Relaxed point defects in Mg17Sb4Te11 (Imm2)

Each is one defect in a periodic cell, named by the atoms that it adds and removes. Nearby atoms may have rearranged, and its site needn't be the most stable one. Unless it was free, the lattice is the bulk crystal's, which may come from another functional.

One interstitial Sb atom (Mg34Sb9Te22, charge -3), relaxed in r2SCAN+rVV10:
65
Lattice="0 0 -13.1299 13.7379 0 0 6.8689 -11.4615 -3.2825" pbc="T T T"
Mg 13.802 -11.425 -16.368
Mg 18.122 -11.441 -16.379
Sb 18.25 -8.957 -15.129
Sb 9.2 -9.241 -14.764
Te 14.047 -9.162 -14.751
Mg 16.175 -4.919 -13.387
Mg 11.633 -9.143 -13.328
Mg 6.795 -8.788 -13.336
Mg 6.869 -4.437 -13.155
Mg 11.301 -4.626 -13.114
Mg 13.742 -2.396 -13.078
Mg 2.53 -0.169 -13.014
Mg 16.689 -9.516 -12.851
Te 19.262 -10.666 -11.828
Sb 2.397 -2.688 -11.836
Te 16.08 -7.087 -11.58
Te 11.49 -6.939 -11.605
Sb 11.398 -2.317 -11.565
Te 11.854 -11.2 -11.499
Te 6.695 -2.245 -11.474
Te 6.91 -6.691 -11.421
Mg 13.771 -7.205 -9.994
Mg 13.735 -2.781 -10.031
Mg 9.072 -2.411 -9.975
Mg 6.759 -9.241 -9.868
Mg 9.308 -6.868 -9.861
Mg 4.463 -6.809 -9.796
Mg 4.187 -2.089 -9.656
Mg 17.758 -11.374 -9.576
Sb 1.618 -1.167 -8.626
Te 13.687 -5 -8.351
Sb 9.122 -9.156 -8.313
Te 4.739 -4.516 -8.274
Te 9.229 -4.614 -8.237
Te 8.889 -0.314 -8.17
Te 13.763 -9.277 -8.121
Sb 18.247 -9.057 -8.104
Mg 2.268 -3.717 -7.232
Mg 6.873 -9.165 -6.688
Mg 11.376 -9.201 -6.633
Mg 11.532 -4.652 -6.614
Mg 6.953 -4.564 -6.642
Mg 16.023 -8.99 -6.439
Mg 13.821 -1.517 -6.444
Mg 6.887 -0.128 -6.354
Mg 2.855 -0.043 -6.417
Te 15.914 -6.541 -5.185
Te 15.98 -11.45 -5.023
Te 7.004 -6.917 -4.963
Te 11.503 -6.943 -4.956
Sb 11.549 -2.347 -5.014
Te 11.557 -11.425 -4.93
Te 6.901 -2.444 -4.823
Sb 2.422 -2.315 -4.795
Mg 4.428 -6.776 -3.658
Mg 13.871 -7.056 -3.428
Mg 13.826 -2.504 -3.412
Mg 9.286 -2.279 -3.35
Mg 6.941 -9.237 -3.23
Mg 9.337 -6.932 -3.221
Mg 4.59 -2.335 -3.146
Te 4.749 -4.74 -1.774
Te 13.659 -4.728 -1.667
Te 9.13 -4.578 -1.707
Te 13.773 -0.067 -1.664

One interstitial Sb atom (Mg34Sb9Te22, charge +2, atomic moments summing to 0.4 μB), relaxed in r2SCAN+rVV10:
65
Lattice="0 0 -13.1299 13.7379 0 0 6.8689 -11.4615 -3.2825" pbc="T T T"
Sb 10.354 -11.451 -15.447
Te 13.77 -9.113 -14.78
Sb 18.297 -9.147 -14.805
Sb 9.144 -9.047 -14.543
Mg 6.966 -4.594 -13.16
Mg 16.262 -4.512 -13.158
Mg 11.574 -9.187 -13.07
Mg 6.721 -9.146 -13.105
Mg 16.054 -9.121 -13.14
Mg 11.386 -4.663 -13.033
Mg 13.782 -2.157 -12.972
Mg 6.697 -0.009 -13.02
Mg 10.968 -0.012 -12.946
Te 16.019 -11.437 -11.589
Te 16.069 -6.776 -11.577
Te 6.9 -2.366 -11.498
Sb 11.429 -2.337 -11.517
Te 6.892 -6.903 -11.38
Te 11.541 -6.925 -11.436
Sb 2.282 -2.397 -11.28
Mg 13.856 -6.83 -9.921
Mg 9.181 -2.289 -9.858
Mg 13.853 -11.457 -9.842
Mg 9.312 -6.866 -9.821
Mg 4.45 -6.783 -9.789
Mg 4.698 -2.3 -9.784
Mg 13.602 -2.308 -9.827
Mg 18.024 -11.454 -9.692
Mg 6.81 -9.183 -9.671
Te 13.911 -9.089 -8.325
Te 9.182 -4.607 -8.267
Sb 18.226 -9.09 -8.227
Te 4.725 -0.01 -8.194
Sb 9.15 -9.166 -8.127
Te 4.65 -4.556 -8.144
Te 13.773 -4.555 -8.102
Te 0.034 0.001 -8.101
Mg 11.653 -9.024 -6.775
Mg 6.712 -8.97 -6.602
Mg 6.963 -4.636 -6.618
Mg 16.035 -9.186 -6.495
Mg 11.328 -4.647 -6.514
Mg 16.168 -4.633 -6.505
Mg 2.555 -0.004 -6.525
Mg 13.691 -2.275 -6.391
Te 11.693 -11.458 -5.394
Te 7.05 -2.363 -5.044
Te 11.574 -6.93 -4.949
Te 16.064 -6.873 -4.904
Sb 11.369 -2.353 -4.943
Te 6.943 -6.884 -4.777
Sb 2.289 -2.306 -4.842
Mg 4.796 -2.425 -3.5
Mg 9.385 -6.912 -3.271
Mg 13.811 -6.873 -3.291
Mg 13.59 -2.493 -3.32
Mg 4.522 -6.831 -3.2
Mg 9.173 -2.332 -3.212
Mg 2.274 -0.004 -3.151
Mg 6.928 -9.311 -3.12
Te 4.726 -4.518 -1.675
Te 8.927 -0.028 -1.655
Te 13.551 0 -1.705
Te 9.22 -4.66 -1.646
Te 13.801 -4.582 -1.498

One interstitial Sb atom (Mg34Sb9Te22, charge -2, atomic moments summing to 0.5 μB), relaxed in r2SCAN+rVV10:
65
Lattice="0 0 -13.1299 13.7379 0 0 6.8689 -11.4615 -3.2825" pbc="T T T"
Mg 18.129 -11.408 -16.383
Sb 18.2 -8.889 -15.207
Sb 9.188 -9.133 -14.844
Te 13.896 -9.209 -14.748
Mg 6.769 -8.935 -13.362
Mg 11.505 -9.218 -13.225
Mg 16.208 -4.755 -13.162
Mg 6.946 -4.593 -13.176
Mg 16.324 -9.427 -13.063
Mg 11.367 -4.624 -13.077
Mg 13.791 -2.323 -13.026
Mg 2.559 -0.051 -13.031
Te 18.793 -10.633 -12.103
Te 11.547 -6.95 -11.557
Sb 2.391 -2.461 -11.616
Te 6.908 -2.321 -11.559
Te 16.087 -7.027 -11.547
Sb 11.463 -2.288 -11.545
Te 6.973 -6.848 -11.45
Mg 6.856 -9.655 -9.984
Mg 13.822 -6.974 -9.925
Mg 4.581 -6.939 -9.864
Mg 9.323 -6.941 -9.859
Mg 4.605 -2.27 -9.915
Mg 9.189 -2.331 -9.89
Mg 13.805 -2.287 -9.92
Mg 17.709 -11.448 -9.699
Sb 1.14 -0.192 -8.426
Te 4.67 -4.582 -8.319
Te 9.239 -4.628 -8.286
Te 13.762 -4.628 -8.285
Te 4.702 -0.008 -8.261
Sb 9.22 -9.159 -8.225
Te 13.752 -9.172 -8.185
Sb 18.379 -9.168 -8.198
Te 8.658 -0.237 -8.162
Mg 6.939 -9.12 -6.711
Mg 16.134 -4.583 -6.701
Mg 6.946 -4.509 -6.722
Mg 11.443 -9.156 -6.577
Mg 16.105 -9.21 -6.619
Mg 11.472 -4.632 -6.591
Mg 13.916 -2.014 -6.571
Mg 6.679 -0.076 -6.365
Mg 2.792 -0.12 -6.178
Te 15.95 -6.853 -5.128
Te 11.568 -11.453 -4.971
Te 7.024 -6.824 -5.013
Sb 11.546 -2.327 -5.043
Te 11.585 -6.887 -4.942
Te 6.884 -2.417 -4.866
Sb 2.407 -2.514 -4.837
Mg 4.525 -6.666 -3.624
Mg 13.786 -2.429 -3.397
Mg 9.285 -2.325 -3.393
Mg 13.814 -11.457 -3.303
Mg 6.894 -9.143 -3.274
Mg 13.847 -6.996 -3.312
Mg 9.358 -6.851 -3.289
Mg 4.622 -2.342 -3.195
Te 9.132 -0.059 -1.77
Te 4.707 -4.659 -1.684
Te 9.204 -4.57 -1.701
Te 0.076 -0.052 -1.659
Te 13.76 -4.651 -1.603

Te in place of one Mg atom (Mg33Sb8Te23, charge +2), loosely relaxed in r2SCAN+rVV10:
64
Lattice="0 0 -13.1299 13.7379 0 0 6.8689 -11.4615 -3.2825" pbc="T T T"
Te 13.743 -9.187 -14.863
Sb 18.21 -9.138 -14.755
Sb 9.292 -9.203 -14.733
Mg 6.872 -4.57 -13.227
Mg 11.306 -4.578 -13.156
Mg 16.184 -4.553 -13.133
Mg 13.733 -2.316 -13.085
Mg 6.864 -9.129 -13.049
Mg 11.752 -9.173 -12.91
Mg 15.761 -9.174 -12.934
Te 6.871 -2.331 -11.578
Sb 11.42 -2.254 -11.58
Te 6.872 -11.459 -11.465
Te 6.884 -6.875 -11.453
Te 11.459 -6.828 -11.528
Te 16.024 -6.83 -11.54
Sb 2.294 -2.229 -11.537
Mg 4.594 -2.277 -9.97
Mg 9.153 -2.286 -9.966
Mg 13.706 -2.331 -9.963
Mg 13.747 -11.444 -9.872
Mg 13.746 -6.837 -9.922
Mg 4.471 -6.866 -9.805
Mg 9.277 -6.864 -9.787
Mg 6.867 -9.191 -9.683
Te 13.739 -9.108 -8.331
Te 4.57 -4.528 -8.339
Te 9.159 -4.525 -8.32
Te 4.632 -0.051 -8.27
Te 9.118 -0.047 -8.279
Sb 9.169 -9.137 -8.199
Sb 18.298 -9.134 -8.207
Te 13.723 -4.558 -8.201
Mg 6.86 -4.365 -6.786
Mg 11.488 -9.171 -6.683
Mg 15.986 -9.176 -6.678
Mg 6.86 -9.036 -6.612
Mg 11.313 -4.631 -6.572
Mg 16.153 -4.634 -6.591
Mg 13.742 -2.298 -6.455
Mg 2.538 -0.005 -6.424
Mg 11.202 -0.004 -6.424
Te 11.556 -11.459 -5.083
Te 6.833 -6.635 -5.1
Te 11.475 -6.934 -4.993
Te 15.972 -6.929 -5.006
Sb 2.319 -2.376 -4.968
Sb 11.433 -2.368 -4.956
Te 6.876 -2.254 -4.992
Mg 9.177 -6.76 -3.47
Mg 4.509 -6.748 -3.453
Mg 13.73 -6.897 -3.378
Mg 13.751 -2.572 -3.412
Mg 4.6 -2.31 -3.38
Mg 9.146 -2.314 -3.371
Te 6.901 -9.168 -2.911
Te 13.724 -0.162 -1.821
Te 9.054 0.001 -1.791
Te 4.618 -4.595 -1.717
Te 9.122 -4.616 -1.726
Te 13.753 -4.692 -1.56
Mg 2.495 -0.088 -0.179
Mg 6.868 -0.069 -0.073
Mg 11.241 -0.068 -0.15

Te in place of one Mg atom (Mg33Sb8Te23, charge +1, atomic moments summing to 0.5 μB), relaxed in r2SCAN+rVV10:
64
Lattice="0 0 -13.1299 13.7379 0 0 6.8689 -11.4615 -3.2825" pbc="T T T"
Te 6.895 -9.554 -15.844
Te 13.733 -9.191 -14.827
Sb 9.415 -8.993 -14.791
Sb 18.091 -8.98 -14.801
Mg 6.873 -4.536 -13.247
Mg 6.837 -9.065 -13.057
Mg 11.312 -4.585 -13.132
Mg 16.174 -4.565 -13.119
Mg 13.727 -2.28 -13.117
Mg 15.851 -9.228 -12.956
Mg 11.641 -9.227 -12.927
Te 6.864 -2.31 -11.577
Sb 2.287 -2.229 -11.573
Sb 11.42 -2.245 -11.591
Te 6.88 -11.425 -11.482
Te 11.479 -6.854 -11.521
Te 16.02 -6.859 -11.54
Te 6.889 -6.843 -11.443
Mg 4.567 -2.285 -9.981
Mg 9.159 -2.289 -9.975
Mg 13.713 -2.302 -9.998
Mg 13.757 -6.858 -9.924
Mg 4.462 -6.866 -9.808
Mg 9.298 -6.871 -9.79
Mg 6.873 -9.176 -9.677
Te 13.742 -9.12 -8.317
Te 4.583 -4.531 -8.345
Te 9.145 -4.531 -8.334
Sb 9.171 -9.141 -8.195
Sb 18.304 -9.135 -8.207
Te 13.728 -4.54 -8.239
Te 4.65 -0.091 -8.239
Te 9.104 -0.084 -8.248
Mg 11.488 -9.156 -6.667
Mg 15.995 -9.16 -6.664
Mg 6.86 -4.444 -6.745
Mg 6.863 -9.056 -6.573
Mg 11.319 -4.635 -6.614
Mg 16.149 -4.636 -6.624
Mg 6.88 -0.013 -6.559
Mg 13.742 -2.289 -6.478
Mg 2.543 -0.008 -6.423
Mg 11.208 -0.005 -6.428
Te 11.538 -11.446 -5.073
Te 15.927 -11.447 -5.069
Te 6.849 -6.675 -5.087
Te 11.492 -6.908 -5.004
Te 15.972 -6.905 -5.01
Sb 2.32 -2.392 -4.991
Sb 11.427 -2.386 -4.987
Te 6.877 -2.289 -4.972
Mg 4.551 -6.731 -3.473
Mg 9.158 -6.748 -3.488
Mg 13.735 -6.919 -3.363
Mg 13.744 -2.597 -3.439
Mg 4.587 -2.293 -3.373
Mg 9.16 -2.301 -3.363
Te 13.71 -0.201 -1.905
Te 4.608 -4.567 -1.718
Te 9.134 -4.592 -1.724
Te 13.748 -4.696 -1.562
Mg 2.493 -0.018 -0.117
Mg 6.863 -0.036 -0.069
Mg 11.227 -0.007 -0.1

Mg in place of one Te atom (Mg35Sb8Te21, charge +4), relaxed in r2SCAN+rVV10:
64
Lattice="0 0 -13.1299 13.7379 0 0 6.8689 -11.4615 -3.2825" pbc="T T T"
Mg 9.294 -11.236 -16.276
Mg 18.136 -11.207 -16.265
Te 13.689 -9.034 -14.744
Sb 9.027 -8.855 -14.732
Sb 18.32 -8.884 -14.731
Mg 6.827 -6.37 -14.164
Mg 11.355 -9.112 -13.182
Mg 16.016 -9.083 -13.162
Mg 9.181 -2.342 -13.229
Mg 6.803 -9.355 -13.098
Mg 11.458 -4.75 -13.112
Mg 16.215 -4.594 -13.084
Mg 13.741 -2.186 -13.076
Te 11.439 -11.367 -11.552
Sb 11.345 -2.263 -11.562
Sb 2.312 -2.204 -11.605
Te 15.924 -11.341 -11.523
Te 11.466 -6.915 -11.484
Te 15.918 -6.849 -11.524
Te 6.8 -6.981 -11.42
Mg 13.714 -6.979 -9.869
Mg 4.379 -6.904 -9.869
Mg 9.218 -6.881 -9.89
Mg 13.826 -2.408 -9.937
Mg 6.819 -9.262 -9.733
Mg 17.975 -11.431 -9.62
Mg 3.918 -2.263 -9.406
Mg 9.922 -2.253 -9.162
Te 4.542 -4.638 -8.259
Te 13.68 -9.217 -8.223
Sb 9.104 -9.097 -8.235
Sb 18.299 -9.101 -8.16
Te 9.084 -4.643 -8.234
Te 13.674 -4.614 -8.217
Te 13.64 -0.135 -8.146
Mg 11.355 -9.231 -6.689
Mg 15.989 -9.115 -6.731
Mg 6.798 -4.464 -6.67
Mg 6.862 -8.965 -6.634
Mg 6.798 -0.001 -6.599
Mg 11.296 -4.717 -6.537
Mg 16.087 -4.687 -6.537
Mg 13.711 -2.397 -6.432
Mg 2.523 -0.014 -6.36
Te 11.564 -6.985 -4.998
Te 15.896 -6.97 -4.97
Sb 11.367 -2.389 -4.973
Te 6.748 -2.278 -4.99
Te 20.517 -11.366 -4.894
Te 6.831 -6.727 -4.852
Sb 2.276 -2.393 -4.935
Mg 13.546 -10.631 -3.79
Mg 9.333 -6.813 -3.481
Mg 9.055 -2.382 -3.525
Mg 13.685 -2.281 -3.389
Mg 13.718 -6.779 -3.269
Mg 4.323 -6.653 -3.328
Mg 4.531 -2.371 -3.305
Mg 6.8 -9.055 -3.223
Te 9.053 -0.077 -1.663
Te 4.45 -0.019 -1.748
Te 9.088 -4.585 -1.627
Te 4.742 -4.545 -1.572
Te 13.778 -4.485 -1.582

Mg in place of one Te atom (Mg35Sb8Te21, charge -2, atomic moments summing to 0.5 μB), relaxed in r2SCAN+rVV10:
64
Lattice="0 0 -13.1299 13.7379 0 0 6.8689 -11.4615 -3.2825" pbc="T T T"
Sb 9.209 -9.097 -14.815
Te 13.76 -9.114 -14.841
Sb 18.359 -9.13 -14.747
Mg 11.468 -9.156 -13.207
Mg 16.046 -9.192 -13.193
Mg 16.168 -4.652 -13.152
Mg 6.844 -4.451 -13.229
Mg 11.314 -4.582 -13.101
Mg 6.998 -8.923 -13.037
Mg 13.768 -2.277 -12.977
Mg 2.551 -0.006 -13.015
Mg 11.225 -0.007 -13.011
Mg 19.721 -11.46 -12.15
Te 11.51 -11.457 -11.639
Te 11.45 -6.9 -11.552
Te 16.01 -6.93 -11.553
Te 6.901 -2.206 -11.566
Te 6.858 -6.594 -11.452
Sb 2.366 -2.384 -11.545
Sb 11.499 -2.331 -11.448
Mg 9.213 -11.455 -10.054
Mg 6.748 -9.625 -10.04
Mg 13.727 -7.036 -9.932
Mg 4.516 -6.839 -9.859
Mg 9.191 -6.846 -9.852
Mg 4.62 -2.299 -9.92
Mg 9.171 -2.296 -9.903
Mg 13.902 -2.526 -9.747
Mg 17.954 -11.453 -9.617
Sb 9.129 -9.173 -8.367
Te 13.715 -9.266 -8.252
Te 9.048 -0.011 -8.286
Sb 18.287 -9.067 -8.209
Te 13.748 -4.866 -8.184
Te 4.584 -4.552 -8.245
Te 9.139 -4.556 -8.239
Mg 6.895 -9.099 -6.755
Mg 13.627 -1.82 -6.759
Mg 11.351 -9.199 -6.709
Mg 16.021 -9.165 -6.632
Mg 6.858 -4.568 -6.641
Mg 11.409 -4.61 -6.592
Mg 16.055 -4.599 -6.567
Mg 6.806 -0.067 -6.615
Sb 2.258 -2.272 -5.083
Te 15.989 -11.453 -4.998
Te 11.468 -6.925 -5.019
Te 15.986 -6.894 -4.963
Te 6.847 -2.339 -4.962
Te 6.877 -6.905 -4.9
Sb 11.433 -2.385 -4.937
Mg 13.768 -2.361 -3.466
Mg 13.727 -11.394 -3.365
Mg 13.713 -6.872 -3.375
Mg 4.472 -2.265 -3.427
Mg 9.171 -2.277 -3.36
Mg 4.455 -6.883 -3.272
Mg 9.292 -6.83 -3.293
Mg 6.892 -9.197 -3.142
Te 4.601 -4.542 -1.765
Te 4.618 0 -1.754
Te 9.125 -4.546 -1.705
Te 13.735 -4.564 -1.615
Te 0.014 -0.005 -1.612

Mg in place of one Te atom (Mg35Sb8Te21, charge -4), loosely relaxed in r2SCAN+rVV10:
64
Lattice="0 0 -13.1299 13.7379 0 0 6.8689 -11.4615 -3.2825" pbc="T T T"
Sb 9.343 -9.082 -14.915
Te 13.846 -9.12 -14.821
Sb 18.464 -9.151 -14.689
Mg 11.53 -9.156 -13.21
Mg 6.841 -4.559 -13.162
Mg 16.143 -9.215 -13.149
Mg 16.198 -4.684 -13.15
Mg 11.316 -4.566 -13.069
Mg 2.63 -0.015 -13.069
Mg 11.262 -0.004 -12.975
Mg 7.301 -9.328 -12.914
Mg 13.81 -2.272 -12.932
Mg 19.336 -11.442 -12.15
Te 11.541 -11.457 -11.659
Sb 2.46 -2.387 -11.594
Te 6.966 -2.257 -11.554
Te 11.458 -6.911 -11.536
Te 16.04 -6.943 -11.518
Te 6.877 -6.759 -11.489
Sb 11.553 -2.332 -11.419
Mg 8.89 -11.418 -10.687
Mg 6.648 -9.834 -9.951
Mg 13.733 -6.977 -9.895
Mg 4.677 -2.301 -9.919
Mg 9.241 -2.289 -9.864
Mg 4.58 -6.885 -9.832
Mg 9.161 -6.927 -9.802
Mg 14.101 -2.154 -9.63
Mg 17.921 -11.437 -9.51
Sb 9.161 -9.304 -8.426
Te 13.796 -4.733 -8.274
Te 13.702 -9.223 -8.22
Te 4.613 -4.555 -8.241
Te 9.18 -4.573 -8.231
Te 8.984 -0.021 -8.215
Sb 18.261 -9.028 -8.08
Mg 6.974 -9.086 -6.779
Mg 11.294 -9.159 -6.707
Mg 13.531 -1.549 -6.663
Mg 15.989 -9.116 -6.564
Mg 6.89 -4.551 -6.64
Mg 11.504 -4.531 -6.624
Mg 16.027 -4.488 -6.551
Mg 6.739 -0.052 -6.539
Sb 2.289 -2.119 -5.158
Te 16.01 -11.441 -4.964
Te 11.536 -6.864 -5.041
Te 6.918 -6.893 -4.901
Te 15.98 -6.813 -4.943
Te 6.838 -2.349 -4.924
Sb 11.41 -2.413 -4.834
Mg 13.85 -2.381 -3.501
Mg 4.404 -2.304 -3.423
Mg 13.756 -11.423 -3.33
Mg 4.463 -6.951 -3.269
Mg 13.735 -6.86 -3.338
Mg 9.34 -6.786 -3.342
Mg 9.153 -2.297 -3.296
Mg 6.953 -9.19 -3.117
Te 4.631 -4.593 -1.761
Te 4.703 -0.001 -1.783
Te 9.111 -4.58 -1.662
Te 13.759 -4.562 -1.589
Te 0.064 -0.011 -1.587

Mg in place of one Te atom (Mg35Sb8Te21, charge -3, atomic moments summing to 0.3 μB), loosely relaxed in r2SCAN+rVV10:
64
Lattice="0 0 -13.1299 13.7379 0 0 6.8689 -11.4615 -3.2825" pbc="T T T"
Sb 9.38 -9.072 -14.918
Te 13.842 -9.112 -14.836
Sb 18.515 -9.184 -14.599
Mg 16.114 -9.209 -13.155
Mg 11.554 -9.147 -13.195
Mg 16.193 -4.693 -13.173
Mg 6.825 -4.534 -13.196
Mg 2.643 -0.009 -13.073
Mg 11.345 -4.525 -12.995
Mg 7.367 -9.223 -12.916
Mg 13.834 -2.268 -12.926
Mg 11.28 0 -12.944
Mg 19.435 -11.452 -12.161
Te 11.535 -11.455 -11.654
Sb 2.505 -2.394 -11.621
Te 6.971 -2.251 -11.57
Te 11.446 -6.897 -11.519
Te 16.02 -6.937 -11.521
Te 6.847 -6.727 -11.483
Sb 11.63 -2.275 -11.306
Mg 8.851 -11.437 -10.766
Mg 6.614 -9.696 -9.998
Mg 13.726 -6.968 -9.891
Mg 4.7 -2.301 -9.912
Mg 9.222 -2.308 -9.869
Mg 4.537 -6.864 -9.82
Mg 9.142 -6.922 -9.815
Mg 17.917 -11.449 -9.556
Mg 14.215 -2.247 -9.626
Sb 9.099 -9.334 -8.485
Te 13.7 -9.219 -8.226
Te 13.792 -4.746 -8.212
Te 4.601 -4.553 -8.226
Te 9.156 -4.59 -8.231
Te 8.986 -0.026 -8.238
Sb 18.248 -9.05 -8.105
Mg 11.267 -9.204 -6.766
Mg 6.95 -9.1 -6.775
Mg 13.498 -1.722 -6.711
Mg 15.982 -9.119 -6.559
Mg 6.877 -4.567 -6.624
Mg 11.453 -4.568 -6.601
Mg 6.755 -0.05 -6.551
Mg 16.047 -4.521 -6.509
Sb 2.236 -2.096 -5.202
Te 11.506 -6.912 -5.067
Te 16.032 -11.435 -4.942
Te 6.912 -6.914 -4.881
Te 16.01 -6.844 -4.897
Sb 11.391 -2.406 -4.852
Te 6.84 -2.347 -4.93
Mg 13.819 -2.359 -3.497
Mg 4.389 -2.271 -3.483
Mg 13.711 -6.858 -3.357
Mg 13.75 -11.415 -3.346
Mg 9.346 -6.762 -3.322
Mg 9.142 -2.285 -3.283
Mg 4.491 -6.966 -3.2
Mg 6.978 -9.196 -3.097
Te 4.614 -4.557 -1.797
Te 4.693 -0.005 -1.807
Te 9.15 -4.551 -1.621
Te 13.739 -4.545 -1.59
Te 0.054 -0.007 -1.576

Mg in place of one Sb atom (Mg35Sb7Te22, charge +1), relaxed in r2SCAN+rVV10:
64
Lattice="0 0 -13.1299 13.7379 0 0 6.8689 -11.4615 -3.2825" pbc="T T T"
Mg 18.056 -11.307 -16.26
Te 13.625 -9.111 -14.754
Sb 18.645 -9.075 -14.61
Mg 7.8 -8.659 -13.768
Mg 16.102 -9.064 -13.276
Mg 11.297 -4.606 -13.165
Mg 6.912 -4.522 -13.247
Mg 9.138 -11.214 -13.106
Mg 11.266 -9.115 -13.079
Mg 16.159 -4.422 -13.149
Mg 13.623 -2.121 -13.124
Te 15.942 -11.374 -11.658
Te 7.001 -6.873 -11.6
Te 16.014 -6.749 -11.649
Te 6.897 -2.254 -11.629
Sb 11.363 -2.301 -11.595
Sb 2.269 -1.943 -11.621
Te 11.5 -6.839 -11.519
Mg 13.804 -6.926 -9.965
Mg 4.514 -6.824 -10.01
Mg 13.644 -2.448 -9.992
Mg 4.635 -2.324 -10.025
Mg 6.875 -9.194 -9.924
Mg 9.27 -6.779 -9.854
Mg 9.133 -2.232 -9.925
Mg 13.836 -11.451 -9.839
Sb 18.266 -9.088 -8.403
Te 4.56 -4.555 -8.386
Sb 9.154 -9.099 -8.306
Te 13.783 -9.138 -8.285
Te 9.101 -4.496 -8.283
Te 13.733 -4.641 -8.196
Te 4.653 -0.093 -8.249
Te 13.706 -0.13 -8.188
Mg 6.802 -8.98 -6.814
Mg 11.461 -9.13 -6.718
Mg 6.797 -4.413 -6.727
Mg 16.079 -9.224 -6.637
Mg 16.165 -4.717 -6.572
Mg 11.281 -4.63 -6.563
Mg 13.748 -2.354 -6.458
Mg 11.096 -0.032 -6.47
Mg 2.543 -0.08 -6.318
Te 20.481 -11.396 -5.075
Te 6.688 -6.734 -5.072
Te 11.441 -11.332 -4.995
Te 11.446 -6.926 -4.976
Sb 11.401 -2.353 -4.965
Te 15.999 -6.977 -4.928
Sb 2.325 -2.456 -4.935
Te 6.869 -2.266 -4.934
Mg 6.786 -9.059 -3.452
Mg 9.088 -7.159 -3.52
Mg 9.206 -10.905 -3.391
Mg 13.723 -2.359 -3.409
Mg 13.71 -11.357 -3.346
Mg 13.708 -6.907 -3.34
Mg 9.165 -2.416 -3.284
Mg 4.563 -2.197 -3.305
Mg 4.448 -6.844 -3.177
Te 9.126 -4.866 -1.787
Te 4.617 -4.48 -1.682
Te 9.105 -0.039 -1.711
Te 13.751 -4.518 -1.583

Mg in place of one Sb atom (Mg35Sb7Te22, charge +5), relaxed in r2SCAN+rVV10:
64
Lattice="0 0 -13.1299 13.7379 0 0 6.8689 -11.4615 -3.2825" pbc="T T T"
Sb 18.068 -9.077 -15.049
Te 13.608 -9.149 -14.936
Mg 15.865 -9.184 -13.301
Mg 9.117 -6.846 -13.173
Mg 6.698 -4.391 -13.204
Mg 11.478 -4.517 -13.137
Mg 16.188 -4.476 -13.001
Mg 13.72 -2.219 -12.985
Mg 11.104 -0.114 -13.028
Mg 5.664 -9.453 -12.767
Mg 12.128 -9.446 -12.707
Te 16.023 -6.916 -11.658
Te 16.074 -11.408 -11.606
Te 6.852 -7.039 -11.639
Te 11.384 -6.971 -11.626
Te 6.947 -2.295 -11.479
Sb 2.341 -2.072 -11.532
Sb 11.448 -2.355 -11.45
Mg 4.625 -2.346 -9.967
Mg 13.786 -2.327 -9.951
Mg 13.892 -6.942 -9.918
Mg 9.197 -2.299 -9.822
Mg 6.953 -9.285 -9.678
Mg 4.235 -7.024 -9.692
Mg 9.249 -6.905 -9.702
Te 13.797 -9.206 -8.375
Te 4.545 -4.641 -8.376
Te 13.867 -4.618 -8.295
Sb 18.379 -9.285 -8.18
Sb 9.241 -9.179 -8.207
Te 9.165 -4.614 -8.226
Te 4.717 -0.252 -8.121
Te 13.777 -0.087 -8.123
Mg 11.54 -4.914 -6.765
Mg 6.772 -4.687 -6.81
Mg 11.56 -9.111 -6.716
Mg 16.025 -9.107 -6.668
Mg 6.969 -8.983 -6.65
Mg 7.034 -0.164 -6.554
Mg 16.194 -4.619 -6.537
Mg 13.714 -2.418 -6.447
Mg 11.155 -0.18 -6.35
Mg 2.576 -0.074 -6.37
Te 11.748 -11.447 -5.233
Te 6.886 -11.432 -4.96
Te 15.951 -11.365 -5.009
Te 15.964 -6.888 -4.998
Sb 11.321 -2.675 -4.97
Te 7.007 -2.553 -4.999
Te 11.402 -6.994 -4.914
Sb 2.233 -2.383 -4.887
Te 6.964 -6.818 -4.79
Mg 9.373 -5.186 -4.39
Mg 4.654 -2.299 -3.497
Mg 6.58 -9.178 -3.352
Mg 13.713 -6.793 -3.383
Mg 13.639 -2.478 -3.359
Mg 4.416 -6.635 -3.336
Mg 9.173 -2.052 -3.32
Te 4.534 -4.441 -1.701
Te 9.121 -4.621 -1.603
Te 13.813 -4.593 -1.527
Mg 2.632 -0.533 -0.632
Mg 6.88 -0.068 -0.024
